Relaxed point defects in Zn5Al2S8 (I-4m2)

Each is one defect in a periodic cell, named by the atoms that it adds and removes. Nearby atoms may have rearranged, and its site needn't be the most stable one. Unless it was free, the lattice is the bulk crystal's, which may come from another functional.

One interstitial Mg atom (Al8MgS32Zn20), loosely relaxed in r2SCAN:
61
Lattice="-7.5631 7.5631 0 7.5631 7.5631 0 0 7.5631 -10.5246" pbc="T T T"
Al -0.053 11.325 -10.47
Al 0.018 18.87 -10.411
S 1.887 11.297 -9.366
S -1.985 11.301 -9.329
S 1.885 15.103 -9.276
S 5.617 15.085 -9.251
S -1.931 18.804 -9.342
S 1.955 18.831 -9.313
S -5.658 15.101 -9.187
S -1.947 15.101 -9.198
Zn -5.685 13.095 -7.969
Zn 1.722 13.109 -8
Zn 5.644 13.076 -8.025
Zn -1.977 9.491 -7.947
Zn 1.947 9.531 -7.92
Zn -1.833 13.1 -7.928
Zn 1.842 17.03 -7.88
Zn -1.867 17.06 -7.826
S 3.707 13.276 -6.795
S -0.036 5.521 -6.576
S -0.031 9.492 -6.615
S -3.802 13.208 -6.581
S -3.804 9.277 -6.508
S 3.763 9.419 -6.495
S -0.029 13.243 -6.512
S 0.013 16.877 -6.522
Mg 0.019 7.519 -5.265
Zn -3.804 11.241 -5.295
Al -0.048 11.371 -5.325
Al -3.694 15.107 -5.257
Al 0.005 18.718 -5.3
Al 3.7 14.802 -5.028
Zn 3.749 12.116 -4.784
S -1.823 15.06 -4.065
S -5.698 11.31 -3.955
S -1.896 11.366 -3.964
S 1.717 15.152 -4.035
S 1.992 7.473 -3.942
S -1.897 7.757 -3.92
S 5.815 11.203 -3.943
S 1.73 11.256 -3.944
Zn -2.713 5.766 -3.026
Zn 5.611 9.297 -2.652
Zn 1.991 13.326 -2.655
Zn -5.616 9.342 -2.607
Zn 1.965 9.382 -2.578
Zn -1.997 13.319 -2.61
Zn 1.907 5.596 -2.474
Zn -1.974 9.555 -2.483
S -0.103 5.565 -1.35
S -0.015 1.88 -1.285
S 0.009 9.458 -1.268
S -0.025 13.139 -1.293
S 3.788 5.574 -1.181
S 3.799 9.443 -1.233
S -3.832 9.478 -1.171
S -3.869 5.596 -1.074
Al -3.791 7.543 -0.052
Al 3.746 7.52 -0.105
Zn -0.054 7.45 -0.043
Zn 0.001 15.078 -0.014

One interstitial Cu atom (Al8CuS32Zn20, charge +3), loosely relaxed in r2SCAN:
61
Lattice="-7.5631 7.5631 0 7.5631 7.5631 0 0 7.5631 -10.5246" pbc="T T T"
Al 0.016 11.354 -10.457
Al 0.011 18.93 -10.449
S 1.955 11.387 -9.352
S -1.937 11.401 -9.34
S -1.908 18.928 -9.285
S 1.958 18.931 -9.345
S -5.634 15.108 -9.245
S 5.624 15.12 -9.235
S -1.929 15.157 -9.235
S 1.94 15.151 -9.231
Zn -1.877 9.542 -8.041
Zn 2.011 9.527 -8.044
Zn 1.748 17.133 -7.969
Zn -5.77 13.146 -7.896
Zn -1.821 13.204 -7.909
Zn 1.792 13.176 -7.933
Zn 5.734 13.182 -7.873
Zn -1.786 17.102 -7.891
S 3.812 9.427 -6.572
S 0.083 9.619 -6.639
S -3.787 13.284 -6.603
S 3.744 13.28 -6.588
S -0.009 5.75 -6.472
S -3.765 9.397 -6.534
S -0.002 13.382 -6.513
S 0.03 16.985 -6.482
Al 0.013 18.927 -5.363
Cu -1.602 9.141 -5.349
Zn -3.806 11.4 -5.268
Zn 3.786 11.361 -5.274
Al 0.061 11.5 -5.347
Al 3.78 7.56 -5.207
Al 3.609 15.068 -5.174
S 1.844 7.592 -4.068
S -1.846 15.115 -4.092
S -1.821 11.327 -3.992
S 5.722 11.32 -3.988
S -5.711 11.364 -3.955
S 1.867 11.372 -3.953
S 1.733 15.141 -3.996
S -2.065 7.533 -3.921
Zn 1.966 5.77 -2.656
Zn 5.597 9.348 -2.662
Zn -1.925 5.583 -2.562
Zn -5.621 9.409 -2.613
Zn 1.961 9.398 -2.639
Zn 1.948 13.316 -2.608
Zn -1.99 13.38 -2.616
Zn -1.984 9.417 -2.502
S -0.021 1.943 -1.304
S 0.021 5.643 -1.318
S 0.008 9.504 -1.3
S 3.79 9.496 -1.253
S -0.02 13.198 -1.325
S -3.777 5.649 -1.233
S 3.77 5.636 -1.231
S -3.823 9.541 -1.182
Al -3.779 7.58 -0.09
Al 3.768 7.576 -0.102
Zn 0.005 7.567 0
Zn -0.003 15.131 -0.02

One interstitial Cu atom (Al8CuS32Zn20, charge -1), loosely relaxed in r2SCAN:
61
Lattice="-7.5631 7.5631 0 7.5631 7.5631 0 0 7.5631 -10.5246" pbc="T T T"
Zn -0.02 15.122 -10.514
Al -0.017 11.278 -10.432
Al -0.016 18.981 -10.428
S 1.939 11.33 -9.38
S 5.57 15.125 -9.415
S 1.938 18.911 -9.371
S -1.897 11.213 -9.253
S -5.669 15.13 -9.233
S -1.954 15.128 -9.212
S 1.915 15.125 -9.226
S -1.896 19.034 -9.248
Zn 1.865 9.567 -7.934
Zn -5.704 13.124 -7.941
Zn -1.809 13.079 -7.938
Zn 1.706 13.084 -7.934
Zn -1.81 17.172 -7.929
Zn 1.702 17.159 -7.92
Zn -1.9 9.278 -7.763
Zn 5.661 13.411 -7.758
S 3.793 9.38 -6.582
S -3.936 9.567 -6.627
S 3.622 13.115 -6.636
S -3.771 13.303 -6.596
S 0.101 5.599 -6.477
S 0.098 9.519 -6.482
S -0.054 13.307 -6.479
S -0.058 16.931 -6.471
Cu -1.094 7.56 -6.031
Al -3.441 7.558 -5.475
Zn 3.712 11.29 -5.267
Zn -3.847 11.399 -5.269
Al -0.004 11.408 -5.319
Al -0.006 18.836 -5.32
Al 3.796 7.556 -5.182
S 2.118 15.128 -4.186
S 1.86 7.558 -4.06
S -1.846 15.126 -4.051
S -1.888 11.335 -3.958
S 5.674 11.35 -3.961
S -5.741 11.326 -3.921
S 1.821 11.354 -3.914
S -1.781 7.562 -3.798
Zn -5.525 9.291 -2.705
Zn 2.054 13.398 -2.708
Zn 1.933 5.743 -2.644
Zn 1.925 9.369 -2.639
Zn 5.56 9.36 -2.631
Zn -1.99 13.328 -2.631
Zn -1.978 5.702 -2.519
Zn -1.973 9.42 -2.515
S 0.014 1.918 -1.376
S 0.028 13.204 -1.39
S 0.003 5.592 -1.264
S 3.741 5.612 -1.257
S 3.733 9.513 -1.255
S -3.816 5.614 -1.161
S -3.821 9.511 -1.171
S 0.002 9.533 -1.247
Al 3.716 7.561 -0.178
Al -3.793 7.565 -0.087
Zn -0.021 15.12 -0.08

One interstitial Cu atom (Al8CuS32Zn20, charge +2, atomic moments summing to 0.8 μB), relaxed in r2SCAN:
61
Lattice="-7.5631 7.5631 0 7.5631 7.5631 0 0 7.5631 -10.5246" pbc="T T T"
Al -0.016 11.333 -10.463
Zn -0.01 15.122 -10.52
Al -0.015 18.926 -10.464
S 1.92 11.342 -9.358
S 1.918 18.894 -9.352
S -1.945 11.332 -9.328
S -1.944 18.91 -9.328
S -5.659 15.12 -9.247
S -1.953 15.118 -9.237
S 1.916 15.124 -9.225
S 5.603 15.125 -9.247
Zn 1.843 9.536 -7.972
Zn -5.726 13.141 -7.972
Zn 5.663 13.167 -7.952
Zn -1.892 9.516 -7.949
Zn -1.819 13.145 -7.923
Zn 1.764 13.131 -7.936
Zn -1.819 17.093 -7.927
Zn 1.767 17.11 -7.921
S -3.809 9.412 -6.589
S 3.759 9.42 -6.6
S -3.807 13.266 -6.61
S 3.746 13.274 -6.601
S -0.022 5.644 -6.528
S -0.015 9.473 -6.529
S -0.023 13.284 -6.502
S -0.027 16.954 -6.501
Cu -0.005 7.56 -5.277
Zn -3.812 11.345 -5.285
Zn 3.752 11.347 -5.285
Al -0.03 11.411 -5.324
Al -3.727 15.122 -5.261
Al -0.031 18.831 -5.327
Al 3.685 15.121 -5.235
S -1.856 15.133 -4.078
S 1.808 15.131 -4.056
S -1.944 7.561 -4.035
S 1.903 7.56 -4.042
S -5.738 11.344 -3.972
S -1.885 11.343 -3.974
S 1.826 11.348 -3.97
S 5.679 11.34 -3.974
Zn -1.995 13.339 -2.655
Zn -2.006 5.696 -2.606
Zn 1.943 5.691 -2.602
Zn -5.616 9.366 -2.634
Zn -1.999 9.425 -2.603
Zn 1.933 9.433 -2.606
Zn 5.562 9.355 -2.641
Zn 1.962 13.333 -2.638
S -0.026 1.93 -1.327
S -0.03 5.636 -1.328
S -0.028 9.489 -1.314
S -0.021 13.196 -1.345
S -3.807 5.623 -1.214
S 3.768 5.633 -1.237
S -3.81 9.502 -1.224
S 3.756 9.494 -1.237
Al -3.795 7.564 -0.111
Al 3.738 7.563 -0.114
Zn -0.025 15.122 -0.034

One interstitial Cu atom (Al16CuS64Zn40, charge +1), relaxed in r2SCAN:
121
Lattice="7.5631 7.5631 -10.5246 7.5631 7.5631 10.5246 7.5631 -7.5631 -10.5246" pbc="T T T"
S 15.125 1.848 -16.995
Al 11.346 0 -15.697
S 13.279 0 -14.583
S 13.274 3.782 -14.471
S 16.978 3.782 -14.472
Zn 9.553 -1.793 -13.162
Zn 9.553 1.792 -13.162
Zn 13.139 -1.783 -13.149
Zn 13.139 1.783 -13.15
Zn 13.143 5.709 -13.099
Zn 17.108 5.708 -13.099
S 15.126 1.931 -11.835
S 15.125 5.624 -11.81
S 11.345 -1.934 -11.731
S 11.345 1.937 -11.73
S 11.331 5.629 -11.713
S 18.919 5.628 -11.713
Al 11.362 0.002 -10.628
Zn 15.126 7.563 -10.504
Al 7.563 -3.783 -10.449
Al 7.563 3.783 -10.449
Al 15.126 3.764 -10.42
S 9.497 -3.797 -9.334
S 9.497 3.796 -9.333
S 13.192 3.778 -9.314
S 17.06 3.779 -9.314
S 9.501 0.001 -9.237
S 13.196 0 -9.213
S 9.491 7.563 -9.208
S 13.193 7.563 -9.204
S 17.059 7.564 -9.203
S 20.761 7.563 -9.208
Zn 9.415 -1.982 -7.954
Zn 9.415 1.983 -7.952
Zn 5.76 -5.582 -7.893
Zn 9.365 -5.582 -7.892
Zn 13.345 1.983 -7.899
Zn 16.907 1.983 -7.898
Zn 5.761 5.581 -7.893
Zn 9.365 5.582 -7.892
Zn 13.335 5.574 -7.889
Zn 16.917 5.575 -7.888
S 11.342 -1.85 -6.579
S 11.342 1.85 -6.578
S 11.345 5.715 -6.573
S 18.908 5.715 -6.573
S 11.344 9.411 -6.573
S 18.907 9.411 -6.573
S 7.563 -1.898 -6.536
S 15.126 1.846 -6.461
S 7.564 1.897 -6.535
S 7.563 5.715 -6.469
S 15.126 5.715 -6.462
S 15.125 9.414 -6.461
Al 15.126 3.782 -5.351
Al 7.563 -3.811 -5.322
Cu 7.564 -0.004 -5.264
Al 7.563 3.811 -5.322
Zn 11.35 3.788 -5.266
Zn 18.902 3.789 -5.266
Zn 11.35 11.338 -5.266
Zn 18.902 11.338 -5.266
Al 3.756 -0.001 -5.202
Al 11.37 0 -5.201
Al 11.344 7.563 -5.172
S 13.272 0 -4.051
S 9.41 7.563 -4.058
S 13.275 7.563 -4.06
S 16.977 7.563 -4.06
S 5.668 0 -3.986
S 9.458 0 -3.985
S 13.275 3.782 -3.951
S 16.977 3.782 -3.952
S 13.275 11.345 -3.952
S 16.977 11.344 -3.952
S 5.712 3.782 -3.946
S 9.415 3.781 -3.946
Zn 1.984 -1.805 -2.633
Zn 13.141 -1.805 -2.632
Zn 1.984 1.804 -2.633
Zn 13.141 1.804 -2.632
Zn 5.579 1.854 -2.574
Zn 9.545 1.854 -2.574
Zn 9.549 5.779 -2.625
Zn 13.136 5.771 -2.637
Zn 9.549 9.347 -2.625
Zn 13.136 9.356 -2.638
S 7.562 1.94 -1.286
S 15.126 1.929 -1.318
S 7.562 5.632 -1.31
S 15.126 5.628 -1.321
S 15.126 9.498 -1.321
S 15.126 13.197 -1.318
S 3.768 1.936 -1.188
S 11.356 1.937 -1.188
S 11.343 5.629 -1.206
S 11.343 9.5 -1.206
Al 3.78 0.001 -0.075
Al 11.345 0.001 -0.075
Al 11.328 7.565 -0.102
Zn 7.563 7.563 -0.002
Zn 15.127 7.563 -0.027
Al 7.563 3.799 0.105
S 5.629 3.783 1.211
S 9.496 3.784 1.211
S 13.192 3.767 1.191
S 13.193 11.359 1.191
S 9.493 7.564 1.312
S 13.19 7.564 1.287
Zn 5.772 1.987 2.636
Zn 9.353 1.988 2.637
Zn 5.781 5.579 2.625
Zn 9.344 5.58 2.626
Zn 13.275 5.581 2.571
Zn 13.275 9.546 2.573
S 11.347 5.712 3.945
S 11.347 9.414 3.947
S 7.562 5.72 4.064
Al 7.563 3.784 5.174
S 9.417 7.562 6.473
Zn 7.563 7.563 10.521

One interstitial P atom (Al8PS32Zn20, charge -3), loosely relaxed in r2SCAN:
61
Lattice="-7.5631 7.5631 0 7.5631 7.5631 0 0 7.5631 -10.5246" pbc="T T T"
Al 0.119 11.349 -10.488
Zn -0.099 15.108 -10.478
Al 0.085 18.881 -10.472
Al 3.697 15.133 -10.204
S -1.83 11.335 -9.373
S -1.851 18.875 -9.347
S 1.964 11.348 -9.24
S -1.994 15.111 -9.162
S 1.942 18.904 -9.241
S -5.539 15.122 -9.142
S 1.654 15.124 -9.035
P 4.782 15.107 -8.046
Zn -1.836 9.583 -7.882
Zn -1.776 13.09 -7.897
Zn 5.709 13.061 -7.857
Zn -1.792 17.123 -7.87
Zn 1.783 9.58 -7.81
Zn -5.788 13.105 -7.8
Zn 1.793 13.1 -7.745
Zn 1.802 17.146 -7.746
S -3.762 13.352 -6.568
S 3.787 9.318 -6.545
S -0.026 5.613 -6.408
S -0.014 9.485 -6.422
S -3.854 9.826 -6.42
S 3.7 12.839 -6.414
S -0.066 13.266 -6.389
S -0.058 16.966 -6.386
Al 3.981 15.114 -5.733
Al 7.517 11.306 -5.227
Al -0.064 11.357 -5.241
Al 3.793 7.547 -5.101
Zn 3.787 11.075 -5.058
Zn -3.758 11.597 -5.074
S 2.096 15.124 -4.272
S -1.837 7.556 -4.191
S 1.816 7.54 -4.072
S 1.806 11.245 -3.892
S -5.732 11.451 -3.894
S -1.916 15.14 -3.904
S 5.712 11.252 -3.779
S -1.845 11.434 -3.801
Zn -5.393 9.355 -2.858
Zn -1.997 9.333 -2.764
Zn 2.114 13.34 -2.843
Zn -2.014 5.804 -2.741
Zn 1.856 9.282 -2.578
Zn 1.924 5.829 -2.542
Zn 5.501 9.187 -2.178
Zn -2.032 13.681 -2.083
S 0.334 2.084 -1.448
S 0.239 13.06 -1.415
S -0.076 5.67 -1.306
S -0.102 9.435 -1.284
S -3.733 9.459 -1.254
S -3.77 5.66 -1.249
S 3.469 9.499 -1.068
S 3.55 5.631 -1.016
S 5.854 7.743 -0.284
Zn -7.102 7.567 -0.227
Al -3.75 7.562 -0.099

One interstitial P atom (Al8PS32Zn20, charge -1), loosely relaxed in r2SCAN:
61
Lattice="-7.5631 7.5631 0 7.5631 7.5631 0 0 7.5631 -10.5246" pbc="T T T"
Zn -7.553 15.101 -10.481
Zn 0.003 15.119 -10.513
Al -0.014 11.368 -10.388
Al -0.014 18.934 -10.395
S 1.991 11.394 -9.404
S -2.034 11.565 -9.449
S -1.942 18.939 -9.287
S 1.916 18.902 -9.272
S 5.591 15.042 -9.241
S -5.59 15.072 -9.203
S -1.893 15.106 -9.152
S 1.935 15.069 -9.211
Zn -2.202 9.613 -8.266
Zn 1.847 9.54 -8.01
Zn -1.81 17.124 -7.899
Zn 1.744 17.065 -7.904
Zn -5.717 13.138 -7.821
Zn -1.653 13.078 -7.752
Zn 1.777 13.068 -7.844
Zn 5.787 13.139 -7.819
S -0.264 9.683 -7.188
S -3.851 9.412 -6.588
S 3.796 9.444 -6.595
S 3.791 13.253 -6.553
S -3.721 13.291 -6.527
S -0.027 16.916 -6.471
S 0.03 5.632 -6.412
S 0.108 13.028 -6.305
Al 0.174 10.841 -5.293
Al 0.022 18.825 -5.317
Zn -3.721 11.336 -5.241
Zn 3.804 11.327 -5.206
Al 3.728 15.109 -5.181
S 0.822 8.527 -5.091
Al -3.633 15.174 -5.145
S -1.969 7.482 -4.001
S -1.776 11.221 -3.965
S -1.68 15.111 -4.042
S 1.813 15.203 -4.05
S -5.683 11.317 -3.938
S 5.745 11.28 -3.909
S 1.949 11.424 -3.829
P 2.168 7.754 -3.702
Zn -1.934 13.261 -2.697
Zn -2.023 5.691 -2.587
Zn 1.897 5.753 -2.645
Zn -1.936 9.315 -2.607
Zn 5.641 9.293 -2.571
Zn -5.523 9.372 -2.565
Zn 1.971 13.424 -2.635
Zn 2.161 9.593 -2.36
S -0.029 5.621 -1.304
S 3.798 5.583 -1.299
S -0.003 13.192 -1.3
S 0.053 1.927 -1.232
S -3.833 5.626 -1.194
S -3.72 9.457 -1.155
S 0.036 9.529 -1.239
S 3.974 9.503 -0.993
Al 3.78 7.457 -0.116
Al -3.728 7.521 -0.043

One interstitial P atom (Al8PS32Zn20, charge +1), loosely relaxed in r2SCAN:
61
Lattice="-7.5631 7.5631 0 7.5631 7.5631 0 0 7.5631 -10.5246" pbc="T T T"
Zn 7.54 15.109 -10.494
Zn -0.053 15.157 -10.523
Al -3.872 15.35 -10.522
Al -0.018 18.92 -10.426
Al 0.076 11.255 -10.323
S -1.929 11.353 -9.359
S 1.964 18.982 -9.42
S 1.919 15.095 -9.28
S -1.948 18.904 -9.315
S 1.98 11.27 -9.204
S -1.987 15.131 -9.246
S 5.605 15.118 -9.212
S -5.687 15.151 -9.15
Zn 1.843 17.127 -8.087
Zn -1.836 9.549 -7.927
Zn -5.776 13.132 -7.891
Zn -1.817 13.136 -7.912
Zn 1.8 13.14 -7.899
Zn 5.756 13.138 -7.896
Zn -1.844 17.105 -7.9
Zn 1.78 9.515 -7.751
S -3.841 9.449 -6.664
S 0.074 16.877 -6.679
S -3.795 13.276 -6.612
S 3.769 13.313 -6.592
S -0.015 5.643 -6.454
S 3.779 9.434 -6.516
S -0.014 13.253 -6.497
S -0.091 9.37 -6.436
Al 0.115 18.751 -5.512
Al -0.024 11.327 -5.378
Zn -3.78 11.34 -5.316
Al 3.562 15.187 -5.251
Al 3.762 7.549 -5.193
Zn 3.794 11.448 -5.189
S 5.869 10.908 -4.162
S 1.823 7.556 -4.066
S -1.857 15.01 -4.108
S 1.633 15.256 -4.127
S -2.132 7.848 -3.988
S -5.697 11.347 -4.002
S -1.871 11.363 -3.984
S 1.801 11.356 -3.954
P -3.048 6.121 -3.17
Zn 1.642 13.406 -2.781
Zn -1.241 4.968 -2.661
Zn 2.103 5.766 -2.684
Zn 1.983 9.36 -2.652
Zn 5.594 9.142 -2.605
Zn -5.617 9.401 -2.637
Zn -2.035 13.292 -2.643
Zn -2.027 9.608 -2.466
S -0.007 1.91 -1.274
S -4.065 5.963 -1.299
S -0.004 9.509 -1.309
S -0.116 13.193 -1.289
S 0.243 5.553 -1.163
S 3.797 5.602 -1.185
S 3.794 9.483 -1.245
S -3.876 9.668 -1.163
Al 3.779 7.551 -0.11

One interstitial P atom (Al8PS32Zn20, charge +3), loosely relaxed in r2SCAN:
61
Lattice="-7.5631 7.5631 0 7.5631 7.5631 0 0 7.5631 -10.5246" pbc="T T T"
Zn 0.003 15.119 -10.47
Al 0.004 11.317 -10.425
Al 0.004 18.936 -10.428
S -1.946 11.372 -9.346
S 1.953 11.37 -9.346
S -1.946 18.867 -9.349
S 1.952 18.87 -9.348
S -5.636 15.126 -9.208
S -1.934 15.129 -9.204
S 1.939 15.129 -9.201
S 5.639 15.126 -9.204
Zn -1.902 9.57 -7.982
Zn 1.899 9.568 -7.979
Zn -5.674 13.115 -7.99
Zn 5.662 13.112 -7.996
Zn 1.774 13.15 -7.911
Zn -1.781 13.151 -7.908
Zn -1.773 17.102 -7.897
Zn 1.772 17.103 -7.899
S -0.009 5.376 -6.557
S -3.77 9.428 -6.577
S 3.771 9.423 -6.573
S -0.006 9.743 -6.559
S -3.801 13.257 -6.588
S 3.796 13.253 -6.592
S -0.002 13.421 -6.481
S 0 16.82 -6.47
P 0.024 7.557 -5.438
Zn -3.781 11.346 -5.253
Zn 3.781 11.342 -5.253
Al 0 11.589 -5.264
Al -3.749 15.117 -5.279
Al 3.763 15.118 -5.29
Al -0.001 18.659 -5.261
S -1.747 7.561 -4.046
S 1.78 7.563 -4.014
S -1.929 15.126 -4.039
S 1.948 15.124 -4.041
S -5.703 11.308 -3.942
S 5.703 11.301 -3.942
S -1.859 11.383 -3.942
S 1.859 11.382 -3.94
Zn -5.569 9.345 -2.603
Zn 5.58 9.343 -2.595
Zn -1.997 13.344 -2.598
Zn 2.001 13.344 -2.595
Zn -1.933 5.601 -2.541
Zn 1.952 5.603 -2.53
Zn -1.933 9.522 -2.537
Zn 1.944 9.526 -2.526
S 0.007 1.919 -1.309
S 0.005 5.631 -1.284
S 0.002 9.488 -1.271
S 0.001 13.203 -1.323
S -3.76 5.639 -1.209
S 3.774 5.636 -1.197
S -3.767 9.485 -1.217
S 3.776 9.489 -1.207
Al -3.753 7.564 -0.078
Al 3.758 7.565 -0.076
Zn 0.002 15.121 -0.007

One interstitial P atom (Al8PS32Zn20, charge -2, atomic moments summing to 0.5 μB), loosely relaxed in r2SCAN:
61
Lattice="-7.5631 7.5631 0 7.5631 7.5631 0 0 7.5631 -10.5246" pbc="T T T"
Al 3.639 15.154 -10.522
Al 0.033 11.396 -10.409
Zn -0.14 15.117 -10.446
Al 0.046 18.795 -10.374
S -1.89 11.307 -9.265
S -1.896 18.812 -9.267
S 1.924 11.345 -9.207
S -2.06 15.1 -9.186
S 1.936 18.859 -9.178
S 1.741 15.13 -9.129
S -5.621 15.12 -9.021
P 5.274 15.061 -8.865
Zn -1.82 13.134 -7.886
Zn 5.777 13.063 -7.873
Zn -1.823 9.493 -7.819
Zn 1.748 9.555 -7.778
Zn -5.793 13.115 -7.783
Zn 1.758 13.164 -7.813
Zn -1.825 17.032 -7.835
Zn 1.76 17.057 -7.765
S -3.828 9.444 -6.451
S 3.776 9.389 -6.49
S -3.768 13.295 -6.518
S 3.742 13.251 -6.508
S -0.038 5.648 -6.382
S -0.041 9.46 -6.36
S -0.061 13.297 -6.41
S -0.059 16.932 -6.366
Al -0.054 11.387 -5.258
Al -0.024 18.866 -5.258
Zn 3.76 11.331 -5.218
Zn -3.74 11.39 -5.191
Al -3.777 7.55 -5.144
Al 3.796 7.551 -5.072
S 1.816 7.546 -4.053
S -1.858 7.568 -4.015
S -5.687 11.375 -3.962
S 1.87 15.108 -4.035
S 1.839 11.331 -3.949
S 5.664 11.345 -3.904
S -1.869 11.407 -3.854
S -1.904 15.153 -3.847
Zn -1.976 5.759 -2.602
Zn 1.913 5.759 -2.613
Zn -5.466 9.355 -2.631
Zn -1.965 9.402 -2.621
Zn 1.888 9.357 -2.641
Zn 2.053 13.322 -2.589
Zn 5.529 9.419 -2.396
Zn -1.987 13.509 -2.202
S 0.141 2.336 -1.527
S 0.119 12.84 -1.387
S -0.037 5.697 -1.26
S -0.035 9.41 -1.259
S -3.736 5.591 -1.155
S -3.727 9.529 -1.167
S 3.576 9.547 -1.163
S 3.598 5.614 -1.102
Zn -6.753 7.568 -0.57
S 6.125 7.756 -0.211
Al -3.947 7.563 -0.102

One interstitial P atom (Al8PS32Zn20, atomic moments summing to 0.6 μB), relaxed in r2SCAN:
61
Lattice="-7.5631 7.5631 0 7.5631 7.5631 0 0 7.5631 -10.5246" pbc="T T T"
Zn -7.543 15.104 -10.505
Zn 0.009 15.117 -10.513
Al 0.02 11.36 -10.431
Al -0.004 18.926 -10.407
S -1.941 11.444 -9.361
S 2.014 11.428 -9.433
S -1.936 18.932 -9.299
S 1.928 18.893 -9.288
S 5.624 15.04 -9.23
S -5.59 15.069 -9.215
S -1.894 15.101 -9.165
S 1.94 15.084 -9.21
Zn -2.04 9.521 -8.122
Zn 1.997 9.566 -8.117
Zn 1.789 13.093 -7.861
Zn -1.771 17.121 -7.914
Zn 1.793 17.075 -7.9
Zn -5.736 13.115 -7.846
Zn -1.671 13.108 -7.796
Zn 5.788 13.124 -7.825
S -0.026 9.645 -7.039
S -3.799 9.398 -6.563
S 3.808 9.441 -6.607
S -3.726 13.274 -6.57
S 3.785 13.258 -6.564
S 0.002 16.925 -6.48
S 0.031 5.655 -6.413
S 0.086 13.108 -6.342
Al 0.027 18.834 -5.327
Al 0.151 11.05 -5.249
Zn -3.73 11.344 -5.249
Zn 3.818 11.341 -5.234
Al 3.665 15.093 -5.171
Al -3.634 15.154 -5.226
S 0.489 8.543 -4.841
S -1.743 15.104 -4.055
S -1.794 11.25 -3.958
S -5.68 11.302 -3.951
S 1.753 15.181 -4.041
S -2.1 7.46 -3.914
S 5.743 11.273 -3.926
S 1.965 11.425 -3.851
P 2.113 7.758 -3.81
Zn 1.888 5.739 -2.695
Zn -1.952 13.275 -2.678
Zn -2.045 5.634 -2.554
Zn -1.969 9.339 -2.58
Zn 5.634 9.296 -2.586
Zn -5.521 9.353 -2.573
Zn 1.987 13.42 -2.61
Zn 2.142 9.575 -2.391
S 0.053 1.922 -1.259
S -0.029 5.626 -1.322
S 3.762 5.629 -1.315
S 0.029 9.516 -1.255
S -0.008 13.188 -1.309
S -3.838 5.574 -1.145
S -3.747 9.461 -1.13
S 3.953 9.507 -1.027
Al -3.729 7.505 -0.057
Al 3.784 7.486 -0.098

One interstitial P atom (Al8PS32Zn20, charge +2, atomic moments summing to 0.6 μB), relaxed in r2SCAN:
61
Lattice="-7.5631 7.5631 0 7.5631 7.5631 0 0 7.5631 -10.5246" pbc="T T T"
Zn -0.016 15.122 -10.495
Al -0.024 11.325 -10.429
Al -0.025 18.923 -10.43
S 1.937 11.394 -9.366
S 1.935 18.853 -9.366
S -1.957 11.349 -9.317
S -1.962 18.892 -9.325
S -5.637 15.128 -9.222
S -1.95 15.125 -9.205
S 1.918 15.126 -9.206
S 5.622 15.121 -9.205
Zn 1.916 9.584 -8.001
Zn -5.663 13.106 -8.003
Zn -1.932 9.542 -7.943
Zn -1.795 13.145 -7.903
Zn 1.78 13.149 -7.895
Zn 5.628 13.136 -7.945
Zn -1.782 17.107 -7.902
Zn 1.774 17.104 -7.891
S -0.002 5.411 -6.581
S -3.804 9.412 -6.551
S 3.784 9.431 -6.567
S 0.01 9.699 -6.574
S -3.791 13.255 -6.576
S 3.757 13.272 -6.557
S -0.013 13.37 -6.473
S -0.012 16.862 -6.468
P 0.737 7.572 -5.798
Al -3.683 15.123 -5.252
Al -0.022 18.707 -5.253
Al -3.81 7.558 -5.169
Zn -3.779 11.337 -5.242
Zn 3.785 11.353 -5.24
Al -0.021 11.537 -5.243
S -1.856 7.556 -4.062
S 1.947 7.572 -3.954
S -1.834 15.122 -4.042
S 1.839 15.126 -4.038
S -5.717 11.31 -3.931
S 5.696 11.321 -3.92
S -1.869 11.359 -3.916
S 1.849 11.377 -3.926
Zn -2.001 5.754 -2.618
Zn -5.573 9.325 -2.586
Zn 5.571 9.345 -2.611
Zn -2.005 9.357 -2.621
Zn -1.994 13.339 -2.605
Zn 1.991 13.367 -2.584
Zn 1.909 5.592 -2.5
Zn 1.919 9.538 -2.488
S -0.011 1.924 -1.302
S -0.052 5.628 -1.289
S -0.052 9.491 -1.284
S -0.011 13.198 -1.309
S -3.779 5.62 -1.188
S 3.767 5.64 -1.203
S -3.78 9.501 -1.191
S 3.778 9.488 -1.199
Al -3.771 7.561 -0.097
Al 3.744 7.563 -0.073
Zn 7.555 7.56 -0.006

One interstitial Fe atom (Al8FeS32Zn20, charge +2, atomic moments summing to 3.7 μB), relaxed in r2SCAN:
61
Lattice="-7.5631 7.5631 0 7.5631 7.5631 0 0 7.5631 -10.5246" pbc="T T T"
Al -0.025 11.327 -10.455
Zn -0.013 15.119 -10.508
Al -0.023 18.928 -10.454
S 1.918 11.347 -9.362
S -1.963 18.896 -9.352
S 1.914 18.891 -9.351
S -1.961 11.354 -9.347
S -5.66 15.124 -9.264
S 5.603 15.122 -9.251
S -1.957 15.117 -9.234
S 1.917 15.126 -9.219
Zn -1.91 9.535 -7.988
Zn 1.874 9.535 -7.996
Zn 5.647 13.147 -7.984
Zn -5.698 13.151 -7.997
Zn -1.811 13.142 -7.919
Zn 1.763 13.132 -7.935
Zn -1.813 17.102 -7.936
Zn 1.762 17.11 -7.916
S -0.023 5.619 -6.565
S -3.807 9.414 -6.594
S 3.764 9.416 -6.597
S -0.02 9.5 -6.572
S -3.806 13.269 -6.604
S 3.748 13.271 -6.604
S -0.02 13.288 -6.497
S -0.033 16.951 -6.499
Fe -0.019 7.562 -5.285
Zn -3.813 11.344 -5.284
Zn 3.751 11.347 -5.285
Al -0.025 11.419 -5.318
Al -0.025 18.822 -5.32
Al -3.72 15.122 -5.249
Al 3.677 15.121 -5.247
S -1.848 15.131 -4.072
S 1.801 15.123 -4.079
S -1.963 7.561 -4.003
S 1.92 7.565 -4.003
S -5.736 11.342 -3.966
S -1.883 11.344 -3.972
S 1.829 11.35 -3.967
S 5.681 11.34 -3.973
Zn -2.012 5.669 -2.576
Zn 1.943 5.676 -2.572
Zn -5.61 9.345 -2.648
Zn 5.561 9.353 -2.636
Zn -1.987 9.452 -2.572
Zn 1.954 9.457 -2.573
Zn -1.998 13.341 -2.646
Zn 1.961 13.343 -2.642
S -0.022 1.932 -1.336
S -0.035 5.633 -1.318
S -0.018 9.488 -1.302
S -0.021 13.192 -1.346
S -3.823 5.621 -1.21
S 3.771 5.627 -1.224
S -3.818 9.499 -1.228
S 3.771 9.501 -1.216
Al -3.788 7.564 -0.118
Al 3.739 7.561 -0.114
Zn -0.034 15.123 -0.05
